Relaxed surfaces of ZnBeO2 (I-42d)

Miller indices refer to the conventional cell with roughly a = 4.3 Å, c = 8.0 Å. A slab's termination, or an adsorbate's site, needn't be the most stable one. Unless it was free, the lattice is the bulk crystal's, which may come from another functional.

A (110) slab with F added as an adsorbate (6 Be, 1 F, 12 O and 6 Zn atoms, net moment 1 μB), relaxed in r2SCAN with the first 12 atoms held:
25
Lattice="4.9718 0 0 -1.3283 4.7911 0 0 0 21.8371" pbc="T T F"
O -0.571 3.991 5.756
Zn 2.34 0.122 6.008
O 2.79 1.921 6.111
Be 4.199 2.538 6.171
O 0.272 1.906 7.199
Be 1.851 2.39 7.373
Zn 3.616 4.777 7.381
O 1.844 4.019 7.599
O 2.516 1.623 8.732
Zn -0.644 2.37 8.931
Be 1.167 4.763 8.925
O -0.424 4.315 9.09
O 2.075 4.299 10.258
Zn 1.835 2.342 10.411
Be -1.305 4.779 10.423
O 0.018 1.631 10.59
O -0.616 4.056 11.757
Be -0.66 2.39 11.946
Zn 1.238 4.65 12.016
O 2.743 1.84 12.069
O 0.187 1.998 13.201
Be 1.743 2.104 13.397
Zn 0.078 0.133 13.472
O 2.244 3.694 13.503
F 1.981 0.805 14.289

A (110) slab with F added as an adsorbate (6 Be, 1 F, 12 O and 6 Zn atoms, net moment 1 μB), relaxed in r2SCAN with the first 12 atoms held:
25
Lattice="4.9718 0 0 -1.3283 4.7911 0 0 0 21.8371" pbc="T T F"
O -0.571 3.991 5.756
Zn 2.34 0.122 6.008
O 2.79 1.921 6.111
Be 4.199 2.538 6.171
O 0.272 1.906 7.199
Be 1.851 2.39 7.373
Zn 3.616 4.777 7.381
O 1.844 4.019 7.599
O 2.516 1.623 8.732
Zn -0.644 2.37 8.931
Be 1.167 4.763 8.925
O -0.424 4.315 9.09
O 2.048 4.304 10.239
Be 3.63 4.778 10.424
Zn 1.896 2.345 10.455
O 0.067 1.629 10.59
O -0.661 3.998 11.668
Be -0.582 2.399 11.933
Zn 1.08 4.704 11.939
O 2.837 1.82 12.127
O 0.377 2.058 13.226
Be 1.934 2.363 13.427
O 2.157 3.974 13.407
Zn 4.234 0.793 13.939
F 2.603 1.67 14.673

A (110) slab with F added as an adsorbate (6 Be, 1 F, 12 O and 6 Zn atoms, net moment 1 μB), relaxed in HSE06+D4 with the first 12 atoms held:
25
Lattice="4.9718 0 0 -1.3283 4.7911 0 0 0 21.8371" pbc="T T F"
O -0.571 3.991 5.756
Zn 2.34 0.122 6.008
O 2.79 1.921 6.111
Be 4.199 2.538 6.171
O 0.272 1.906 7.199
Be 1.851 2.39 7.373
Zn 3.616 4.777 7.381
O 1.844 4.019 7.599
O 2.516 1.623 8.732
Zn -0.644 2.37 8.931
Be 1.167 4.763 8.925
O -0.424 4.315 9.09
O 2.049 4.305 10.226
Zn 1.885 2.355 10.422
Be 3.629 4.772 10.415
O 0.068 1.631 10.585
O -0.718 4.013 11.698
Be -0.578 2.422 11.895
Zn 1.041 4.708 11.869
O 2.848 1.802 12.1
O 0.401 2.1 13.186
Be 1.947 2.31 13.36
O 2.21 3.95 13.361
Zn 4.283 0.809 13.86
F 2.609 1.613 14.615

A (110) slab (6 Be, 12 O and 6 Zn atoms), relaxed in HSE06+D4 with the first 12 atoms held:
24
Lattice="4.9718 0 0 -1.3283 4.7911 0 0 0 21.8371" pbc="T T F"
O -0.571 3.991 5.756
Zn 2.34 0.122 6.008
O 2.79 1.921 6.111
Be 4.199 2.538 6.171
O 0.272 1.906 7.199
Be 1.851 2.39 7.373
Zn 3.616 4.777 7.381
O 1.844 4.019 7.599
O 2.516 1.623 8.732
Zn -0.644 2.37 8.931
Be 1.167 4.763 8.925
O -0.424 4.315 9.09
O 2.065 4.315 10.235
Zn 1.839 2.373 10.395
Be -1.321 4.763 10.402
O 0.031 1.62 10.596
O -0.644 4.016 11.72
Be -0.638 2.39 11.943
Zn 1.125 4.78 11.93
O 2.757 1.907 12.118
Be 1.709 2.542 13.134
O 0.305 1.919 13.197
Zn 4.83 0.117 13.309
O 1.914 3.99 13.547

A (110) slab with F added as an adsorbate (6 Be, 1 F, 12 O and 6 Zn atoms, net moment 1 μB), relaxed in HSE06+D4 with the first 12 atoms held:
25
Lattice="4.9718 0 0 -1.3283 4.7911 0 0 0 21.8371" pbc="T T F"
O -0.571 3.991 5.756
Zn 2.34 0.122 6.008
O 2.79 1.921 6.111
Be 4.199 2.538 6.171
O 0.272 1.906 7.199
Be 1.851 2.39 7.373
Zn 3.616 4.777 7.381
O 1.844 4.019 7.599
O 2.516 1.623 8.732
Zn -0.644 2.37 8.931
Be 1.167 4.763 8.925
O -0.424 4.315 9.09
O 2.08 4.298 10.236
Zn 1.825 2.347 10.395
Be -1.31 4.778 10.409
O 0.013 1.627 10.584
O -0.631 4.056 11.743
Be 4.305 2.394 11.926
Zn 1.214 4.679 11.946
O 2.734 1.856 12.06
O 0.185 2.01 13.173
Zn 0.091 0.148 13.445
Be 1.732 2.104 13.36
O 2.222 3.707 13.477
F 1.982 0.842 14.285
